Relaxed surfaces of Hf2Re (Cmcm)

Miller indices refer to the conventional cell with roughly a = 3.3 Å, b = 14.7 Å, c = 4.7 Å. A slab's termination, or an adsorbate's site, needn't be the most stable one. Unless it was free, the lattice is the bulk crystal's, which may come from another functional.

A (021) slab (16 Hf and 8 Re atoms), relaxed in r2SCAN:
24
Lattice="3.3315 0 0 -1.6658 8.6547 0 0 0 30.1449" pbc="T T F"
Hf 0 4.813 7.748
Hf 0 7.983 8.204
Re 1.666 3.163 8.958
Re 1.666 6.326 9.442
Hf 0 1.241 9.847
Hf 0 4.434 10.833
Hf 0 7.616 11.461
Hf 1.666 2.074 12.239
Re 1.666 5.736 12.767
Re 0 0.304 13.419
Hf 0 3.936 13.916
Hf 0 7.086 14.692
Hf 1.666 1.569 15.452
Hf 1.666 4.719 16.229
Re 1.666 8.35 16.726
Re 0 2.919 17.378
Hf 0 6.58 17.906
Hf 1.666 1.039 18.684
Hf 1.666 4.221 19.312
Hf 1.666 7.414 20.298
Re 0 2.329 20.703
Re 0 5.492 21.187
Hf 1.666 0.672 21.941
Hf 1.666 3.842 22.397

A (001) slab (12 Hf and 6 Re atoms), relaxed in r2SCAN:
18
Lattice="3.3315 0 0 -1.6658 7.2221 0 0 0 26.9228" pbc="T T F"
Hf 1.667 3.199 7.302
Hf -0.001 6.24 7.678
Re 0 1.213 7.774
Hf 0 3.874 9.772
Re 1.665 6.044 9.893
Hf 1.666 1.152 9.982
Re 0 1.166 12.312
Hf 1.666 3.298 12.265
Hf 0 6.101 12.264
Re 1.666 6.056 14.611
Hf 1.666 1.122 14.659
Hf 0 3.924 14.657
Hf -0.001 6.07 16.941
Re 0 1.178 17.03
Hf 1.666 3.348 17.151
Re 1.665 6.009 19.148
Hf 1.667 0.982 19.245
Hf -0.001 4.024 19.621

A (010) slab (8 Hf and 4 Re atoms), relaxed in r2SCAN:
12
Lattice="3.3315 0 0 0 4.7691 0 0 0 28.7696" pbc="T T F"
Hf 0 1.192 7.678
Re 1.666 1.192 9.641
Hf 0 3.577 9.656
Hf 0 1.192 11.938
Re 1.666 3.577 11.866
Hf 0 3.577 14.049
Hf 1.666 1.192 14.721
Hf 1.666 3.577 16.832
Re 0 1.192 16.903
Hf 1.666 1.192 19.114
Re 0 3.577 19.128
Hf 1.666 3.577 21.091

A (011) slab (20 Hf and 10 Re atoms), relaxed in r2SCAN:
30
Lattice="3.3315 0 0 0 15.2111 0 0 0 27.0134" pbc="T T F"
Hf 0 6.481 7.781
Re 1.666 4.561 8.61
Hf 0 2.504 8.726
Hf 0 9.455 8.951
Re 1.666 7.539 9.745
Hf 1.666 15.03 9.9
Re 0 13.019 10.639
Hf 0 5.35 10.684
Hf 1.666 10.936 10.983
Hf 1.666 2.747 11.288
Re 0 0.705 11.985
Hf 0 8.293 12.008
Re 1.666 6.104 12.843
Hf 1.666 13.782 12.773
Hf 0 4.046 13.521
Hf 0 11.165 13.493
Hf 1.666 1.43 14.24
Re 1.666 9.107 14.17
Hf 0 6.918 15.005
Re 0 14.506 15.028
Hf 1.666 12.464 15.725
Hf 1.666 4.276 16.03
Hf 0 9.861 16.33
Re 0 2.192 16.374
Hf 1.666 0.181 17.113
Re 1.666 7.672 17.269
Hf 0 5.756 18.062
Hf 0 12.707 18.287
Re 1.666 10.65 18.404
Hf 0 8.73 19.233

A (041) slab (20 Hf and 10 Re atoms), relaxed in r2SCAN:
30
Lattice="3.3315 0 0 -1.6658 11.964 0 0 0 28.9933" pbc="T T F"
Re 0 5.253 8.022
Hf 0 1.483 8.221
Hf 1.666 10.37 8.751
Hf 1.666 7.097 9.019
Hf 1.666 3.752 9.262
Re 1.666 0.313 9.93
Re 0 9.03 10.38
Hf 0 5.454 11.09
Hf 0 2.18 11.463
Hf 1.666 10.917 11.833
Hf 1.666 7.693 12.108
Re 1.666 4.119 12.821
Re 1.666 0.823 13.249
Hf 0 9.181 14.062
Hf 0 5.959 14.325
Hf 0 2.76 14.669
Hf 1.666 11.503 14.932
Re 1.666 7.897 15.744
Re 1.666 4.601 16.172
Hf 1.666 1.026 16.886
Hf 0 9.767 17.16
Hf 0 6.539 17.53
Hf 0 3.265 17.903
Re 1.666 11.653 18.614
Re 1.666 8.406 19.064
Hf 1.666 4.968 19.732
Hf 1.666 1.622 19.975
Hf 0 10.313 20.242
Hf 0 7.237 20.772
Re 0 3.466 20.971
